Relaxed point defects in Zr (P63/mmc)

Each is one defect in a periodic cell, named by the atoms that it adds and removes. Nearby atoms may have rearranged, and its site needn't be the most stable one. Unless it was free, the lattice is the bulk crystal's, which may come from another functional.

Th in place of one Zr atom (ThZr47), relaxed in r2SCAN:
48
Lattice="0 0 10.3051 9.7365 5.6214 0 -9.7365 5.6214 0" pbc="T T T"
Th 0 1.874 1.288
Zr -8.069 4.677 1.288
Zr -4.856 4.677 1.288
Zr -1.607 4.727 1.288
Zr 1.607 4.727 1.288
Zr 4.856 4.677 1.288
Zr 8.069 4.677 1.288
Zr -6.463 7.46 1.288
Zr -3.246 7.495 1.288
Zr 0 7.509 1.288
Zr 3.246 7.495 1.288
Zr 6.463 7.46 1.288
Zr -3.234 3.741 3.86
Zr 3.234 3.741 3.86
Zr 0 3.806 3.923
Zr -8.063 6.529 3.923
Zr 8.063 6.529 3.923
Zr -4.855 6.554 3.865
Zr -1.626 6.572 3.865
Zr 1.626 6.572 3.865
Zr 4.855 6.554 3.865
Zr -3.256 9.36 3.865
Zr 0 9.382 3.86
Zr 3.256 9.36 3.865
Zr -3.272 1.89 6.441
Zr 0 1.874 6.441
Zr 3.272 1.89 6.441
Zr -4.878 4.69 6.441
Zr -1.65 4.699 6.441
Zr 1.65 4.699 6.441
Zr 4.878 4.69 6.441
Zr -3.246 7.495 6.441
Zr 0 7.484 6.441
Zr 3.246 7.495 6.441
Zr -1.622 10.275 6.441
Zr 1.622 10.275 6.441
Zr -3.234 3.741 9.021
Zr 3.234 3.741 9.021
Zr 0 3.806 8.959
Zr -8.063 6.529 8.959
Zr 8.063 6.529 8.959
Zr -4.855 6.554 9.016
Zr -1.626 6.572 9.016
Zr 1.626 6.572 9.016
Zr 4.855 6.554 9.016
Zr -3.256 9.36 9.016
Zr 0 9.382 9.021
Zr 3.256 9.36 9.016
